Relaxed structures: amorphous As35Ge24Se41

A learned potential made each cell by melting and quenching, and DFT then relaxed it at 0 K.

A cell of the glass, with its volume free (As34Ge23Se40), relaxed in r2SCAN+rVV10:
97
Lattice="13.9311 0 0 0 13.9311 0 0 0 13.9311" pbc="T T T"
As 8.16 7.915 0.118
As 11.075 9.721 0.267
Ge 2.32 12.686 0.278
Ge 6.553 4.186 0.54
Se 8.369 2.655 0.626
Se 0.22 8.69 0.642
As 4.302 0.087 0.976
Ge 2.139 7.377 1.029
Se 11.314 11.911 1.194
As 3.142 2.248 1.452
Se 4.013 8.654 1.724
As 9.816 8.374 1.946
Ge 12.599 3.406 2.063
Se 11.283 1.435 2.153
As 1.119 11.716 2.171
Se 7.706 13.583 2.268
Se 11.46 5.434 2.436
Se 6.641 5.668 2.418
Se 1.624 5.686 2.645
Se 8.182 10.022 2.617
Ge 9.428 12.02 2.646
As 13.336 8.936 2.917
Ge 2.818 10.196 3.093
Ge 13.414 6.53 3.343
Se 0.298 2.763 3.603
Se 1.67 13.497 3.691
Se 5.721 2.079 3.904
As 9.457 3.2 4.059
Se 4.703 11.263 4.092
Ge 7.985 1.165 4.164
As 12.495 1.102 4.266
Ge 6.255 4.355 4.41
As 1.327 8.914 4.593
Se 10.41 12.568 4.737
Se 10.32 7.702 5.319
Se 6.952 8.443 5.366
Se 13.76 5.93 5.636
Se 11.078 2.496 5.683
Se 4.44 5.27 5.67
Se 8.15 4.288 5.82
Ge 1.249 12.273 5.768
As 8.273 13.139 5.759
As 13.768 10.399 5.857
Ge 3.614 11.492 6.192
Ge 5.19 7.398 6.544
Se 3.937 1.333 6.82
Ge 11.9 6.757 6.815
As 3.18 8.899 6.766
Se 0.253 0.021 7.15
As 8.68 8.08 7.057
As 8.722 10.575 7.546
As 5.616 11.52 7.638
Se 9.329 13.766 7.861
As 10.85 11.809 8.006
As 5.949 1.233 8.167
Ge 1.97 1.317 8.2
Se 0.949 3.475 8.188
Se 11.301 4.938 8.258
As 1.769 7.43 8.334
Se 12.164 8.454 8.49
As 4.375 9.731 8.835
As 5.682 7.553 8.944
As 3.698 6.123 9.339
As 5.229 13.138 9.495
Se 5.405 2.995 9.763
As 7.857 10.229 9.846
Ge 11.155 6.74 9.86
Se 12.388 1.164 10.225
Ge 13.615 3.249 10.246
Se 1.545 8.81 10.297
As 8.827 7.027 10.434
As 2.462 0.504 10.521
As 10.915 11.97 10.453
Se 13.215 11.404 10.769
Ge 7.306 12.514 10.783
As 7.513 3.477 10.92
As 9.942 9.535 10.893
Ge 0.123 13.617 10.978
Ge 3.289 7.501 11.325
Se 1.932 2.734 11.38
Ge 4.579 10.886 11.436
Se 8.938 0.141 11.618
Se 12.584 6.593 11.766
Ge 11.833 4.3 11.942
Se 5.146 8.628 12.229
As 6.75 5.404 12.303
Se 2.331 11.164 12.427
Ge 7.4 1.666 12.613
As 9.114 6.087 12.647
As 5.017 1.01 12.736
Se 6.185 12.006 12.882
Se 2.529 6.051 13.034
As 8.943 10.081 13.085
Se 0.213 0.059 13.524
As 4.435 3.301 13.572
Ge 1.306 2.18 13.685
Se 13.643 4.003 13.891

A cell of the glass, with its volume free (As34Ge24Se40), relaxed in r2SCAN+rVV10:
98
Lattice="13.9414 0 0 0 13.9414 0 0 0 13.9414" pbc="T T T"
As 8.251 8.504 0.03
Se 0.32 10.87 0.095
Ge 1.567 1.937 0.234
As 9.745 1.758 0.327
Ge 13.078 4.356 0.257
Se 10.93 11.798 0.624
Ge 5.057 2.212 0.768
As 7.002 12.903 0.753
As 3.736 9.17 0.963
Se 8.642 4.963 1.227
Ge 9.368 10.245 1.499
As 7.342 6.956 1.808
As 3.721 11.458 1.876
Se 6.696 1.025 2.045
Se 1.405 6.782 2.031
Ge 1.285 11.426 2.212
Se 4.019 3.741 2.303
Ge 2.056 2.441 2.587
As 13.442 5.252 2.555
Se 10.855 8.868 2.749
As 7.819 11.697 2.8
As 0.36 13.603 3.074
As 6.322 9.722 3.158
Ge 8.974 7.674 3.551
Se 2.526 0.454 3.776
Se 0.486 3.553 3.941
Se 0.551 9.868 3.879
As 4.347 10.871 4.18
Se 6.976 3.384 4.384
As 2.108 6.835 4.414
Se 9.77 0.632 4.499
As 4.403 5.997 4.748
Se 10.018 5.973 4.808
As 2.567 9.194 4.984
Se 7.807 9.201 5.001
Ge 13.772 12.977 5.439
Se 11.693 11.67 5.537
Ge 8.158 1.825 5.767
Ge 8.111 4.95 5.793
As 3.764 4.034 6.154
Ge 7.829 12.093 6.265
As 5.109 7.791 6.352
Se 1.792 12.064 6.439
As 10.16 13.27 6.526
Se 12.649 4.621 6.568
Se 13.12 8.659 6.813
Se 13.574 0.952 6.887
Se 6.811 0.351 6.973
Se 9.23 3.406 7.222
As 6.898 6.444 7.341
As 2.089 5.442 7.369
As 10.936 9.601 7.472
Ge 12.49 6.62 7.789
Ge 5.216 4.793 8.02
Ge 1.449 13.813 8.057
Se 4.809 11.572 8.238
As 3.529 1.216 8.277
As 0.327 3.968 8.274
Se 10.2 7.268 8.328
Se 8.384 11.071 8.539
As 3.936 8.031 8.6
Se 6.599 3.4 9.339
As 3.45 5.763 9.406
As 1.085 10.426 9.386
Se 13.641 5.849 9.713
Ge 6.376 10.414 9.678
Ge 4.444 13.385 9.742
As 6.141 7.947 9.818
Ge 11.398 10.463 9.886
As 0.659 12.785 10.14
Se 2.842 2.439 10.273
As 8.285 0.825 10.378
Se 11.344 12.799 10.491
As 10.822 7.255 10.766
Se 13.34 9.411 10.775
Ge 5.156 2.552 11.012
As 3.023 10.264 10.967
Se 11.3 2.542 11.069
Se 9.789 9.366 11.282
As 9.1 12.662 11.319
As 6.08 0.343 11.415
Se 9.023 5.848 11.416
As 2.749 12.671 11.409
As 9.033 2.637 12.004
Se 5.237 7.437 11.984
Se 6.159 11.168 11.98
Se 1.377 7.351 12.495
Se 5.779 3.741 13.003
Se 1.33 4.077 13.019
Ge 2.101 9.528 13.125
Se 13.737 0.606 13.343
Ge 11.965 2.223 13.319
Se 12.267 6.45 13.521
Ge 5.85 9.265 13.457
Se 3.527 0.689 13.685
Ge 9.802 6.444 13.681
Ge 9.319 13.334 13.691
Ge 2.893 6.005 13.908

A cell of the glass, with its volume free (As36Ge24Se42), relaxed in r2SCAN+rVV10:
102
Lattice="14.1424 0 0 0 14.1424 0 0 0 14.1424" pbc="T T T"
Se 4.695 2.08 0.153
As 8.353 7.356 0.151
Ge 2.291 2.25 0.421
As 7.431 5.092 0.483
Se 11.777 8.887 0.52
Se 7.281 13.977 0.742
Ge 10.654 6.803 0.75
Ge 2.95 5.602 0.976
Se 14.106 11.299 1.104
Ge 1.337 13.241 1.072
Se 10.378 12.149 1.17
Ge 5.088 0.249 1.635
As 10.397 1.868 1.745
As 3.616 12.43 1.652
Se 1.385 7.209 1.786
As 9.229 4.129 2.055
As 10.16 9.853 2.055
Se 4.795 9.171 2.17
Se 12.603 2.497 2.348
Ge 8.618 13.21 2.561
Se 1.817 2.488 2.736
As 4.348 4.381 2.665
As 6.395 5.822 2.658
Ge 12.537 12.26 2.743
As 10.884 5.704 2.948
Ge 1.171 0.241 3.264
Ge 3.062 7.934 3.29
As 7.451 3.817 3.702
Se 7.449 11.49 3.71
As 9.458 0.961 3.869
Se 11.664 10.212 3.907
Se 4.993 0.642 3.977
As 3.253 13.105 4.07
As 9.272 7.119 4.154
Ge 13.204 1.103 4.284
Ge 3.522 5.836 4.463
As 11.29 13.789 4.927
Se 2.124 9.118 5.203
Se 1.464 5.099 5.286
As 8.318 5.209 5.494
As 5.432 10.052 5.638
Se 10.937 7.704 5.813
Se 10.361 3.968 5.931
As 8.012 11.87 6.069
Se 13.889 2.399 6.163
As 5.039 6.427 6.261
Ge 0.417 7.207 6.26
As 7.662 9.392 6.441
Se 14.126 12.783 6.491
Ge 12.683 10.742 6.614
As 3.897 8.588 6.851
As 5.634 12.15 6.949
Se 10.843 0.453 7.173
Se 6.577 3.314 7.263
Ge 10.793 5.857 7.308
Se 3.731 1.259 7.429
Ge 13.199 0.575 7.571
As 6.002 1.129 8.124
Ge 3.83 5.334 8.186
Se 0.157 9.605 8.168
As 10.797 11.214 8.349
Se 12.862 5.885 8.431
Se 1.762 6.606 8.471
As 8.537 3.475 8.706
Se 8.849 5.882 8.738
Se 7.225 9.373 8.811
Ge 3.105 2.98 8.937
As 10.436 8.881 9.129
As 6.736 11.681 9.191
Se 0.786 3.26 9.333
Ge 12.808 8.207 9.332
Se 3.026 10.298 9.673
Se 1.637 13.468 9.772
As 13.933 1.08 9.905
Se 11.798 2.939 9.897
Se 4.892 6.569 9.993
Se 9.023 0.183 10.099
Ge 2.932 7.934 10.135
Se 12.228 12.019 10.093
As 6.072 1.502 10.679
As 7.081 3.774 10.684
Ge 4.899 11.129 10.884
As 3.916 2.531 11.178
Ge 10.341 1.827 11.279
Ge 10.386 12.82 11.329
As 10.41 5.442 11.472
Ge 2.767 0.29 11.576
Se 13.474 8.199 11.649
As 10.412 9.164 11.634
As 8.709 7.288 11.863
Se 8.925 11.049 12.023
As 1.601 7.503 12.196
As 8.928 3.584 12.324
Se 4.429 12.912 12.428
Se 5.981 9.662 12.49
Se 11.304 0.263 12.861
Se 2.172 9.621 13.205
As 0.994 0.631 13.317
Se 4.525 6.52 13.539
Se 1.615 4.312 13.644
Se 11.685 5.17 13.554
Ge 4.268 8.841 13.969

A cell of the glass, with its volume free (As34Ge24Se40), relaxed in r2SCAN+rVV10:
98
Lattice="14.0148 0 0 0 14.0148 0 0 0 14.0148" pbc="T T T"
Se 13.316 13.172 0.023
Ge 3.914 6.318 0.451
Ge 4.927 1.099 0.928
As 9.598 3.148 0.982
Ge 9.021 13.027 1.234
Ge 10.603 0.943 1.341
As 2.03 7.435 1.485
As 10.297 10.948 1.61
As 5.8 12.908 1.596
As 8.179 9.705 1.706
Se 13.564 9.723 1.709
Se 5.846 6.097 1.83
As 9.114 7.406 2.006
As 12.234 6.312 2.322
As 0.044 13.673 2.269
Ge 11.089 4.142 2.675
Se 1.677 5.408 2.776
Se 4.992 2.408 2.885
As 13.201 2.927 2.905
Se 7.565 13.828 2.955
Ge 13.234 11.549 3.194
As 12.103 0.794 3.341
Ge 2.611 2.344 3.5
Se 10.864 7.756 3.633
Se 10.935 11.656 3.807
Ge 5.155 6.407 4.115
Se 4.487 10.021 4.056
As 13.843 6.155 4.193
As 3.288 7.994 4.467
Se 2.257 0.076 4.594
Se 9.64 3.994 4.554
Se 7.229 7.272 4.947
As 13.557 3.834 5.161
Se 8.23 10.891 5.223
Ge 6.428 9.454 5.278
Se 0.354 11.283 5.254
Se 2.775 3.502 5.736
Ge 4.818 4.629 5.831
Se 6.717 3.245 5.87
Se 5.565 13.492 5.88
Ge 11.312 4.084 6.24
Se 8.931 0.225 6.319
As 12.88 9.688 6.274
Ge 3.313 13.933 6.673
Ge 3.137 7.722 6.988
As 11.245 11.382 7.126
As 13.808 0.437 7.209
Ge 7.475 12.259 7.163
Se 0.874 6.957 7.346
Ge 6.489 1.378 7.434
Se 11.213 6.136 7.485
Se 5.516 9.666 7.477
As 2.427 10.046 7.688
Se 4.564 5.967 7.849
As 1.534 12.782 7.966
Ge 10.283 0.373 8.276
Se 3.727 1.749 8.255
As 0.212 9.066 8.274
As 11.002 2.727 8.397
As 7.463 8.917 8.605
As 12.338 13.03 8.617
Ge 13.373 2.155 8.927
Se 0.422 4.274 9.073
Se 7.88 4.672 9.087
Se 10.744 10.124 9.115
Ge 10.239 5.148 9.463
As 4.502 0.077 9.908
Ge 7.232 6.801 9.947
As 3.372 10.649 9.904
Se 8.99 13.809 10.238
As 2.326 12.911 10.282
Se 7.05 10.403 10.432
Ge 9.208 11.432 10.41
Se 9.499 7.421 10.704
Se 12.742 7.004 10.971
Se 13.887 1.394 11.166
Ge 1.104 3.437 11.171
As 3.491 3.833 11.375
As 11.738 5.014 11.51
As 2.302 7.263 11.522
Ge 1.873 9.662 11.537
Se 13.58 10.276 11.725
Se 5.928 6.09 11.814
Ge 4.207 1.547 11.889
As 9.62 5.897 12.616
As 4.485 7.849 12.63
Se 10.131 11.076 12.574
Se 6.142 2.183 13.168
As 8.664 9.237 13.285
As 0.643 6.998 13.371
Se 11.39 2.274 13.544
Se 0.693 4.527 13.48
Se 2.62 10.616 13.639
Se 2.934 0.54 13.656
Se 7.251 12.571 13.693
As 3.128 4.008 13.85
Ge 0.268 11.018 13.863
As 10.545 7.753 13.969

A cell of the glass, with its volume free (As36Ge24Se42), relaxed in r2SCAN+rVV10:
102
Lattice="14.2424 0 0 0 14.2424 0 0 0 14.2424" pbc="T T T"
Se 6.447 5.695 0.048
As 1.678 0.373 0.375
Se 7.508 9.884 0.447
Ge 8.595 12.03 0.354
As 13.699 3.335 0.683
Se 2.812 4.891 0.857
Se 1.057 10.582 0.956
Se 9.965 6.639 1.115
As 12.602 0.118 1.558
Se 13.866 7.324 1.645
Se 11.647 3.718 1.838
As 5.892 4.116 1.783
Ge 0.662 5.161 1.845
Ge 2.084 12.628 1.798
Se 4.377 12.09 1.921
Ge 8.018 2.801 2.012
Ge 8.642 8.436 1.95
As 0.294 1.526 2.226
As 8.773 13.531 2.465
Se 10.689 9.451 2.732
Se 6.896 0.723 2.832
As 13.063 12.242 2.83
Se 7.01 7.897 3.6
Ge 6.179 5.607 3.702
As 13.942 8.564 3.705
Se 3.972 2.427 3.922
Se 0.915 12.83 3.91
As 9.159 3.814 4.04
Se 2.028 9.114 4
Se 7.894 11.876 4.022
Ge 12.493 3.946 4.086
As 0.681 4.529 4.193
Ge 9.997 10.906 4.46
Se 4.082 6.248 4.619
Se 11.705 12.551 4.814
As 12.241 1.655 4.864
As 9.724 1.646 5.039
Ge 13.927 6.557 5.141
Se 11.653 5.865 5.269
As 7.162 4.137 5.422
Ge 3.136 4.16 5.536
Ge 4.134 0.999 5.822
As 4.914 12.885 5.81
Ge 1.729 9.095 6.325
Se 9.735 9.517 6.4
Se 1.911 1.115 6.792
As 8.191 5.851 6.882
Se 13.991 10.332 6.882
Se 1.313 6.814 7.018
As 6.378 7.581 6.999
As 2.829 12.204 7.019
Se 9.08 13.354 7.007
Ge 12.167 2.326 7.209
Se 9.783 2.494 7.388
As 5.839 1.659 7.515
Se 3.606 9.914 7.476
Ge 9.113 11.192 7.992
As 5.878 13.464 8.081
Se 12.797 0.096 8.21
Se 13.283 4.058 8.23
As 5.05 5.889 8.267
Se 11.853 7.883 8.69
As 7.971 8.341 8.732
Ge 10.473 13.841 8.888
Ge 2.787 0.948 9.001
As 7.215 4.797 8.96
Ge 13.74 9.252 9
Se 7.075 10.564 9.081
Ge 11.059 4.721 9.244
Se 4.512 2.551 9.253
As 3.741 12.942 9.252
As 1.48 7.808 9.485
Se 10.719 11.589 9.716
As 4.655 7.144 10.402
Ge 13.79 0.165 10.543
As 7.175 6.799 10.463
Se 0.845 12.366 10.493
Se 1.237 1.806 10.568
Ge 9.87 1.095 10.742
Se 7.549 1.526 10.676
As 0.301 5.973 10.666
As 12.116 6.585 10.691
Se 11.119 3.06 11.137
As 13.59 10.584 11.135
Se 3.845 5.281 11.619
As 1.363 9.253 11.718
Se 8.785 7.228 12.159
Se 7.54 12.612 12.507
As 3.816 13.855 12.591
As 12.855 0.923 12.689
As 0.453 7.253 12.813
Ge 10.625 14.127 12.797
Ge 7.28 0.689 12.906
Ge 2.746 6.525 13.382
Ge 2.77 10.228 13.586
Se 5.129 1.24 13.737
As 8.737 5.357 13.721
As 4.654 11.875 13.741
Se 10.88 11.921 13.768
As 13.893 13.321 13.911
Se 4.154 8.321 14.021
Se 9.259 1.319 14.225

A cell of the glass, with its volume free (As34Ge24Se40), relaxed in r2SCAN+rVV10:
98
Lattice="14.0229 0 0 0 14.0229 0 0 0 14.0229" pbc="T T T"
As 9.944 13.623 0.03
As 12.196 12.503 0.108
Ge 8.554 7.594 0.245
Se 6.262 8.302 0.432
Ge 0.12 9.489 0.403
Ge 1.944 12.462 0.972
Se 0.779 0.902 1.076
Se 3.061 8.54 1.509
Se 4.076 13.131 1.478
As 13.088 4.874 1.574
As 4.163 2.5 1.823
As 10.285 2.708 1.985
Ge 3.76 5.002 1.952
Se 10.953 9.902 2.104
Ge 10.051 7.617 2.317
As 12.761 0.492 2.487
Ge 6.61 10.56 2.483
As 7.983 3.25 2.59
Se 7.32 0.949 2.722
Se 13.782 6.921 2.665
Se 0.89 11.217 2.737
Ge 2.124 6.703 2.796
Ge 2.087 1.866 2.865
Se 5.785 6.04 2.888
As 11.403 4.377 3.361
Se 7.943 8.583 3.565
As 5.319 1.573 3.829
Ge 0.259 13.149 3.858
Se 0.985 3.582 4.035
As 4.577 9.944 4.019
Ge 12.823 2.506 4.051
Se 10.856 13.05 4.229
Se 7.64 12.135 4.305
Ge 4.407 13.004 4.28
Ge 4.872 7.552 4.534
Se 2.226 0.345 4.762
As 8.275 3.637 5.021
As 8.889 10.297 5.029
As 5.767 3.742 5.138
Se 2.632 6.918 5.103
As 13.267 9.896 5.331
As 12.792 12.325 5.535
Ge 10.493 0.489 6.145
As 8.18 1.448 6.205
Se 12.467 1.823 6.317
Ge 5.145 10.478 6.366
Se 13.373 6.045 6.773
Ge 6.074 7.561 6.76
As 1.304 10.409 6.774
Se 4.607 12.662 6.925
Se 7.443 9.642 6.962
As 11.612 9.588 7.102
Se 5.118 2.731 7.272
Se 7.608 5.981 7.648
Se 1.426 2.712 7.705
As 0.527 12.562 7.777
Se 4.451 8.801 8.006
Ge 13.061 7.972 8.218
Se 10.404 13.191 8.16
Se 8.77 2.593 8.299
Ge 12.304 11.646 8.388
Ge 6.749 3.871 8.512
Ge 0.148 4.551 8.469
Se 1.125 8.944 8.688
As 10.891 5.479 8.964
Se 12.283 3.591 9.542
As 2.632 3.092 9.765
As 3.491 13.787 9.83
Se 1.78 5.367 9.979
As 5.216 12.009 10.144
As 1.464 12.368 10.074
Se 12.067 7.206 10.206
As 14.003 0.322 10.31
Se 5.822 4.232 10.661
As 7.604 8.161 10.743
Se 12.22 10.979 10.664
As 6.929 13.716 10.727
Se 9.579 4.628 10.796
As 8.884 12.191 10.961
Ge 7.549 5.754 11.35
Se 3.818 8.318 11.487
As 10.14 0.231 11.621
As 1.339 1.946 11.625
Ge 12.344 13.129 11.738
Se 3.29 0.637 12.099
Se 9.435 8.504 12.218
Ge 5.92 9.192 12.277
As 4.939 11.451 12.544
Se 0.47 7.654 12.765
Se 1.238 11.386 13.067
As 6.502 13.266 13.159
Ge 2.713 7.448 13.404
As 8.459 11.739 13.419
Ge 10.163 3.837 13.616
Se 3.624 5.215 13.606
Se 7.857 5.249 13.74
As 11.718 10.095 13.841
Se 11.577 5.835 14.002
